Relaxed crystal structures

Si2As2O7 (P3), relaxed in r2SCAN:
{"group": "P3", "cell": {"a": 5.173, "c": 7.571}, "sites": [["Si", "1a", 0, 0, 0.07], ["Si", "1a", 0, 0, 0.4969], ["O", "1a", 0, 0, 0.2816], ["As", "1b", "1/3", "2/3", 0.1191], ["As", "1c", "2/3", "1/3", 0.6764], ["O", "3d", 0.2102, 0.3353, -0.0056], ["O", "3d", 0.3351, 0.2443, 0.5569]]}

Si2As2O7 (C2), relaxed in r2SCAN:
{"group": "C2", "cell": {"a": 8.568, "b": 4.765, "c": 8.604, "beta": 92.17}, "sites": [["Si", "4c", -0.0029, 0, 0.1752], ["As", "4c", 0.3252, -0.0189, 0.3324], ["O", "2a", 0, 0.8808, 0], ["O", "4c", 0.9624, 0.7494, 0.2977], ["O", "4c", 0.1635, 0.1388, 0.2331], ["O", "4c", 0.8677, 0.2489, 0.1784]]}

Si4As2O11 (P1), relaxed in r2SCAN:
{"group": "P1", "cell": {"a": 9.359, "b": 5.126, "c": 7.054, "alpha": 69.84, "beta": 108.41, "gamma": 72.66}, "sites": [["Si", "1a", 0.912, 0.048, 0.955], ["Si", "1a", 0.129, 0.3978, 0.023], ["Si", "1a", 0.3014, 0.4601, 0.7194], ["Si", "1a", 0.6611, 0.0714, 0.1633], ["As", "1a", 0.8139, 0.3574, 0.4486], ["As", "1a", 0.4011, 0.9928, 0.5454], ["O", "1a", 0.9856, 0.28, 1.0013], ["O", "1a", 0.0636, 0.7257, 0.0242], ["O", "1a", 0.7748, 0.2137, 0.6865], ["O", "1a", 0.3077, 0.1391, 0.2472], ["O", "1a", 0.1593, 0.4509, 0.8018], ["O", "1a", 0.4891, 0.2289, -0.069], ["O", "1a", 0.819, -0.0227, 0.1094], ["O", "1a", 0.2697, 0.8186, 0.6039], ["O", "1a", 0.2784, 0.3445, 0.5304], ["O", "1a", 0.6538, 0.319, 0.2585], ["O", "1a", 0.6841, 0.7534, 0.3561]]}

Si3As2O9 (P-62c), relaxed in r2SCAN:
{"group": "P-62c", "cell": {"a": 6.86, "c": 10.876}, "sites": [["Si", "6h", 0.1973, 0.2814, 0.25], ["As", "4f", "1/3", "2/3", 0.4531], ["O", "6h", 0.249, 0.0747, 0.25], ["O", "12i", 0.3076, 0.4287, 0.3731]]}

Si2As2O7 (Fdd2), relaxed in r2SCAN:
{"group": "Fdd2", "cell": {"a": 13.09, "b": 23.292, "c": 4.706}, "sites": [["Si", "16b", 0.9513, 0.0606, 0.5], ["As", "16b", 0.7959, 0.0787, 0.9841], ["O", "8a", 0, 0, 0.5981], ["O", "16b", 0.7919, 0.1501, 0.1186], ["O", "16b", 0.8591, 0.0469, 0.2788], ["O", "16b", 0.9073, 0.0937, 0.779]]}

Sb2Si2O7 (Fdd2), relaxed in r2SCAN:
{"group": "Fdd2", "cell": {"a": 13.144, "b": 24.177, "c": 4.875}, "sites": [["Si", "16b", 0.95, 0.0588, 0.5], ["Sb", "16b", 0.7841, 0.0765, 0.9762], ["O", "8a", 0, 0, 0.584], ["O", "16b", 0.7867, 0.1528, 0.1097], ["O", "16b", 0.8524, 0.0473, 0.3038], ["O", "16b", 0.9116, 0.0899, 0.7786]]}
